Relaxed crystal structures

MgMnI4 (R-3m), relaxed in r2SCAN+rVV10:
{"group": "R-3m", "cell": {"a": 4.135, "c": 41.152}, "sites": [["Mg", "3a", 0, 0, 0], ["Mn", "3b", 0, 0, 0.5], ["I", "6c", 0, 0, 0.2068], ["I", "6c", 0, 0, 0.374]]}

MgMnCl6 (R3), relaxed in r2SCAN+rVV10:
{"group": "R3", "cell": {"a": 6.074, "c": 17.083}, "sites": [["Mn", "3a", 0, 0, 0], ["Mg", "3a", 0, 0, 0.332], ["Cl", "9b", 0.2984, 0.3102, 0.078], ["Cl", "9b", 1.0045, 0.3068, 0.9219]]}

MgMnI6 (R3), relaxed in r2SCAN+rVV10:
{"group": "R3", "cell": {"a": 7.027, "c": 19.756}, "sites": [["Mn", "3a", 0, 0, 0], ["Mg", "3a", 0, 0, 0.3306], ["I", "9b", 0.3053, 0.3184, 0.0807], ["I", "9b", 0.9985, 0.3112, 0.9189]]}

Mg2MnCrTe4 (C2), relaxed in r2SCAN+rVV10:
{"group": "C2", "cell": {"a": 8.787, "b": 13.243, "c": 5.75, "beta": 130.78}, "sites": [["Mg", "2a", 0, 0, 0], ["Mg", "2b", 0, 0.2598, 0.5], ["Mn", "2a", 0, 0.5184, 0], ["Cr", "2b", 0, 0.7587, 0.5], ["Te", "4c", 0.2443, 0.385, 0.4697], ["Te", "4c", 0.2497, 0.6339, 0.9844]]}

MgMnBr6 (R-3), relaxed in r2SCAN+rVV10:
{"group": "R-3", "cell": {"a": 6.375, "c": 17.414}, "sites": [["Mn", "3a", 0, 0, 0], ["Mg", "3b", 0, 0, 0.5], ["Br", "18f", 0.3206, 0.3126, 0.0807]]}

MgMnBr6 (R3), relaxed in r2SCAN+rVV10:
{"group": "R3", "cell": {"a": 6.45, "c": 18.157}, "sites": [["Mn", "3a", 0, 0, 0], ["Mg", "3a", 0, 0, 0.3315], ["Br", "9b", 0.3021, 0.3135, 0.0794], ["Br", "9b", 0.0018, 0.3088, 0.9204]]}

MgMnI5 (Cm), relaxed in r2SCAN+rVV10:
{"group": "Cm", "cell": {"a": 18.255, "b": 3.983, "c": 10.023, "beta": 138.49}, "sites": [["Mn", "2a", 0, 0, 0], ["Mg", "2a", 0.6023, 0, 0.7851], ["I", "2a", 0.5928, 0, 0.2814], ["I", "2a", 0.4051, 0, 0.7077], ["I", "2a", 0.1949, 0, 0.0902], ["I", "2a", -0.004, 0, 0.4911], ["I", "2a", 0.7974, 0, 0.8796]]}

MgMnBr5 (P1), relaxed in r2SCAN+rVV10:
{"group": "P1", "cell": {"a": 7.998, "b": 3.81, "c": 7.036, "alpha": 69.43, "beta": 77.39, "gamma": 77.27}, "sites": [["Mn", "1a", 0, 0, 0], ["Mg", "1a", 0.4236, 0.404, 0.7448], ["Br", "1a", 0.9389, 0.4135, 0.2647], ["Br", "1a", 0.0809, 0.5704, 0.7127], ["Br", "1a", 0.3092, 0.8029, 0.0499], ["Br", "1a", 0.508, 1.0213, 0.4984], ["Br", "1a", 0.7025, 0.1702, 0.9423]]}

MgCd2MnTe4 (I-42m), relaxed in r2SCAN+rVV10:
{"group": "I-42m", "cell": {"a": 6.453, "c": 12.84}, "sites": [["Mn", "2a", 0, 0, 0], ["Mg", "2b", 0, 0, 0.5], ["Cd", "4d", 0, 0.5, 0.25], ["Te", "8i", 0.2461, 0.2461, 0.1205]]}

MgHg2MnTe4 (I-42m), relaxed in r2SCAN+rVV10:
{"group": "I-42m", "cell": {"a": 6.477, "c": 12.752}, "sites": [["Mn", "2a", 0, 0, 0], ["Mg", "2b", 0, 0, 0.5], ["Hg", "4d", 0, 0.5, 0.25], ["Te", "8i", 0.2457, 0.2457, 0.1197]]}
